Relaxed surfaces of Ca2Co2I (P63/mmc)

Miller indices refer to the conventional cell with roughly a = 4.0 Å, c = 17.6 Å. A slab's termination, or an adsorbate's site, needn't be the most stable one. Unless it was free, the lattice is the bulk crystal's, which may come from another functional.

A (0001) slab with OH added as an adsorbate (Ca16Co16HI8O, net moment 0.1 μB), relaxed in RPBE with the first 22 atoms held:
42
Lattice="4.044 7.0044 0 -4.044 7.0044 0 0 0 32.9343" pbc="T T F"
I -2.022 5.794 6.47
I 2.022 5.794 6.47
Ca 0 6.92 8.735
Ca 0 13.924 8.735
Ca -2.022 3.597 8.815
Ca 2.022 3.597 8.815
Co 0 2.338 10.684
Co -2.022 8.179 10.687
Co 2.022 8.179 10.687
Co 0 9.343 10.684
Co 0 4.677 10.767
Co -2.022 5.845 10.824
Co 2.022 5.845 10.824
Co 0 11.681 10.767
Ca 0 0.029 12.702
Ca 0 7.033 12.702
Ca -2.022 10.488 12.692
Ca 2.022 10.488 12.692
I 0 4.675 15.226
I -2.022 8.177 15.209
I 2.022 8.177 15.209
I 0 11.679 15.226
Ca -4.011 7.008 17.746
Ca -0.031 7.008 17.746
Ca -2.021 10.498 17.73
Ca -2.021 3.529 17.752
Co 2.023 5.841 19.56
Co 0.005 2.339 19.669
Co -0.002 4.675 19.709
Co 2.023 8.179 19.653
Co -0.004 9.344 19.669
Co 0.004 11.68 19.71
Co -2.021 5.846 19.803
Co -2.021 8.177 19.755
Ca 2.022 10.422 21.734
Ca 0.189 6.986 21.79
Ca 3.856 6.987 21.791
Ca 2.023 3.667 21.885
O 2.023 5.875 22.858
H 2.023 5.902 23.831
I -0.011 2.355 24.005
I 0.011 9.355 24.004
